Relaxed surfaces of WAs2 (C2/m)

Miller indices refer to the conventional cell with roughly a = 9.1 Å, b = 3.4 Å, c = 7.7 Å, beta = 119.4°. A slab's termination, or an adsorbate's site, needn't be the most stable one. Unless it was free, the lattice is the bulk crystal's, which may come from another functional.

A (20-1) slab with O added as an adsorbate (16 As, 1 O and 8 W atoms), relaxed in r2SCAN with the first 12 atoms held:
25
Lattice="6.6995 0 0 1.6749 6.7607 0 0 0 21.9511" pbc="T T F"
As 3.35 0.909 6.035
As 6.7 0.909 6.035
As 1.675 4.04 6.246
As 5.025 4.04 6.246
W 3.35 5.881 7.119
W 6.7 5.881 7.119
W 1.675 1.861 7.931
W 5.025 1.861 7.931
As 3.35 3.744 8.518
As 6.7 3.744 8.518
As 1.675 6.682 8.872
As 5.025 6.682 8.872
As 1.683 1.573 10.595
As 5.014 1.587 10.601
As 3.348 4.514 10.896
As 6.706 4.482 10.907
W 1.629 6.399 11.489
W 5.077 6.376 11.523
W 3.314 2.444 12.393
W 6.742 2.41 12.384
As 5.056 4.182 13.185
As 1.636 4.363 13.197
As 5.013 0.583 13.434
O 1.686 1.762 13.514
As 3.347 6.632 13.469

A (20-1) slab with O added as an adsorbate (16 As, 1 O and 8 W atoms), relaxed in r2SCAN with the first 12 atoms held:
25
Lattice="6.6995 0 0 1.6749 6.7607 0 0 0 21.9511" pbc="T T F"
As 3.35 0.909 6.035
As 6.7 0.909 6.035
As 1.675 4.04 6.246
As 5.025 4.04 6.246
W 3.35 5.881 7.119
W 6.7 5.881 7.119
W 1.675 1.861 7.931
W 5.025 1.861 7.931
As 3.35 3.744 8.518
As 6.7 3.744 8.518
As 1.675 6.682 8.872
As 5.025 6.682 8.872
As 5.007 1.563 10.543
As 1.686 1.595 10.601
As 3.362 4.546 10.927
As 6.683 4.465 10.927
W 5.089 6.421 11.489
W 1.599 6.391 11.611
W 6.664 2.331 12.362
W 3.392 2.412 12.351
As 5.033 4.282 13.134
O 1.64 5.318 13.163
As 1.781 0.676 13.477
As 4.931 0.684 13.456
As 1.662 3.566 13.785

A (20-1) slab with O added as an adsorbate (16 As, 1 O and 8 W atoms), relaxed in r2SCAN with the first 12 atoms held:
25
Lattice="6.6995 0 0 1.6749 6.7607 0 0 0 21.9511" pbc="T T F"
As 3.35 0.909 6.035
As 6.7 0.909 6.035
As 1.675 4.04 6.246
As 5.025 4.04 6.246
W 3.35 5.881 7.119
W 6.7 5.881 7.119
W 1.675 1.861 7.931
W 5.025 1.861 7.931
As 3.35 3.744 8.518
As 6.7 3.744 8.518
As 1.675 6.682 8.872
As 5.025 6.682 8.872
As 5.02 1.498 10.583
As 1.677 1.685 10.599
As 3.351 4.496 10.858
As 6.702 4.535 10.908
W 1.667 6.366 11.541
W 5.032 6.384 11.527
W 6.656 2.43 12.339
W 3.403 2.463 12.378
O 3.346 6.455 12.802
As 5.065 4.25 13.189
As 1.625 4.189 13.289
As 5.023 0.6 13.417
As 1.666 1.299 13.857

A (20-1) slab with O added as an adsorbate (16 As, 1 O and 8 W atoms), relaxed in r2SCAN with the first 12 atoms held:
25
Lattice="6.6995 0 0 1.6749 6.7607 0 0 0 21.9511" pbc="T T F"
As 3.35 0.909 6.035
As 6.7 0.909 6.035
As 1.675 4.04 6.246
As 5.025 4.04 6.246
W 3.35 5.881 7.119
W 6.7 5.881 7.119
W 1.675 1.861 7.931
W 5.025 1.861 7.931
As 3.35 3.744 8.518
As 6.7 3.744 8.518
As 1.675 6.682 8.872
As 5.025 6.682 8.872
As 1.658 1.566 10.624
As 5.045 1.572 10.617
As 6.671 4.534 10.928
As 3.369 4.538 11.019
W 1.665 6.408 11.451
W 5.035 6.517 11.524
W 6.702 2.397 12.396
W 3.353 2.475 12.828
As 1.569 4.382 13.229
As 5.133 4.401 13.24
As 1.53 0.428 13.421
As 5.181 0.471 13.434
O 3.343 2.309 14.536

A (20-1) slab (16 As and 8 W atoms), relaxed in r2SCAN with the first 12 atoms held:
24
Lattice="6.6995 0 0 1.6749 6.7607 0 0 0 21.9511" pbc="T T F"
As 3.35 0.909 6.035
As 6.7 0.909 6.035
As 1.675 4.04 6.246
As 5.025 4.04 6.246
W 3.35 5.881 7.119
W 6.7 5.881 7.119
W 1.675 1.861 7.931
W 5.025 1.861 7.931
As 3.35 3.744 8.518
As 6.7 3.744 8.518
As 1.675 6.682 8.872
As 5.025 6.682 8.872
As 1.675 1.595 10.581
As 5.026 1.594 10.579
As 3.345 4.532 10.932
As 6.694 4.532 10.932
W 1.674 6.416 11.518
W 5.025 6.414 11.517
W 3.35 2.396 12.333
W 6.698 2.396 12.333
As 1.677 4.235 13.201
As 5.027 4.235 13.2
As 1.674 0.608 13.413
As 5.022 0.603 13.412
